Relaxed surfaces of PtRuSbTe3 (P21)

Miller indices refer to the conventional cell with roughly a = 6.5 Å, b = 6.5 Å, c = 6.5 Å, beta = 90.2°. A slab's termination, or an adsorbate's site, needn't be the most stable one. Unless it was free, the lattice is the bulk crystal's, which may come from another functional.

A (001) slab (4 Pt, 4 Ru, 4 Sb and 12 Te atoms), relaxed in r2SCAN:
24
Lattice="6.465 0 0 0 6.5417 0 0 0 25.9335" pbc="T T F"
Te 2.371 4.233 7.234
Te 0.86 0.989 7.278
Ru 3.133 0.024 8.213
Pt 0.003 3.342 8.214
Te 5.569 5.769 8.7
Sb 3.989 2.483 8.834
Sb 2.465 5.623 10.475
Te 0.927 2.378 10.584
Ru 3.231 3.23 11.343
Pt 0.036 6.483 11.342
Te 5.611 4.019 12.101
Te 3.989 0.792 12.156
Te 0.846 0.748 13.833
Te 2.468 4.063 13.778
Pt 6.421 3.212 14.592
Ru 3.227 6.501 14.59
Te 5.531 5.649 15.35
Sb 3.992 2.352 15.458
Sb 2.469 5.754 17.1
Te 0.889 2.498 17.234
Pt 6.455 0.071 17.719
Ru 3.324 3.295 17.72
Te 4.086 0.962 18.7
Te 5.597 4.26 18.655

A (001) slab with OH added as an adsorbate (1 H, 1 O, 4 Pt, 4 Ru, 4 Sb and 12 Te atoms), relaxed in r2SCAN with the first 12 atoms held:
26
Lattice="6.465 0 0 0 6.5417 0 0 0 25.9335" pbc="T T F"
Te 0.86 0.989 6.028
Te 2.371 4.233 5.984
Ru 3.133 0.024 6.963
Pt 0.003 3.342 6.964
Te 5.569 5.769 7.45
Sb 3.989 2.483 7.584
Sb 2.465 5.623 9.225
Te 0.927 2.378 9.334
Ru 3.231 3.23 10.093
Pt 0.036 6.483 10.092
Te 3.989 0.792 10.906
Te 5.611 4.019 10.851
Te 2.47 4.057 12.526
Te 0.844 0.752 12.581
Pt 6.403 3.203 13.347
Ru 3.22 6.516 13.335
Te 5.51 5.64 14.088
Sb 3.932 2.371 14.271
Sb 2.418 5.768 15.806
Te 0.765 2.498 15.931
Pt 6.346 0.052 16.421
Ru 3.19 3.313 16.586
Te 5.525 4.261 17.434
Te 3.972 0.913 17.512
O 2.368 3.953 18.345
H 2.089 3.204 18.884

A (001) slab with OH added as an adsorbate (1 H, 1 O, 4 Pt, 4 Ru, 4 Sb and 12 Te atoms), relaxed in r2SCAN with the first 12 atoms held:
26
Lattice="6.465 0 0 0 6.5417 0 0 0 25.9335" pbc="T T F"
Te 0.86 0.989 6.028
Te 2.371 4.233 5.984
Ru 3.133 0.024 6.963
Pt 0.003 3.342 6.964
Te 5.569 5.769 7.45
Sb 3.989 2.483 7.584
Sb 2.465 5.623 9.225
Te 0.927 2.378 9.334
Ru 3.231 3.23 10.093
Pt 0.036 6.483 10.092
Te 3.989 0.792 10.906
Te 5.611 4.019 10.851
Te 2.469 4.102 12.52
Te 0.897 0.823 12.553
Pt 6.435 3.263 13.42
Ru 3.23 6.528 13.369
Te 5.58 5.75 14.124
Sb 3.983 2.385 14.207
Sb 2.477 5.68 15.792
Te 0.838 2.466 15.893
Ru 3.248 3.227 16.48
Pt 6.421 6.484 16.472
Te 5.508 4.141 17.399
Te 3.956 0.876 17.485
O 0.841 0.378 18.283
H 0.151 0.415 18.955

A (001) slab with O2H added as an adsorbate (1 H, 2 O, 4 Pt, 4 Ru, 4 Sb and 12 Te atoms), relaxed in r2SCAN with the first 12 atoms held:
27
Lattice="6.465 0 0 0 6.5417 0 0 0 25.9335" pbc="T T F"
Te 0.86 0.989 6.028
Te 2.371 4.233 5.984
Ru 3.133 0.024 6.963
Pt 0.003 3.342 6.964
Te 5.569 5.769 7.45
Sb 3.989 2.483 7.584
Sb 2.465 5.623 9.225
Te 0.927 2.378 9.334
Ru 3.231 3.23 10.093
Pt 0.036 6.483 10.092
Te 3.989 0.792 10.906
Te 5.611 4.019 10.851
Te 2.473 4.053 12.531
Te 0.85 0.747 12.581
Pt 6.415 3.202 13.343
Ru 3.223 6.509 13.334
Te 5.523 5.635 14.087
Sb 3.961 2.37 14.259
Sb 2.46 5.765 15.797
Te 0.797 2.476 15.95
Pt 6.409 0.028 16.451
Ru 3.23 3.301 16.64
Te 4.061 0.9 17.475
Te 5.6 4.22 17.469
O 2.356 3.746 18.363
O 3.019 4.726 19.191
H 2.305 4.949 19.805
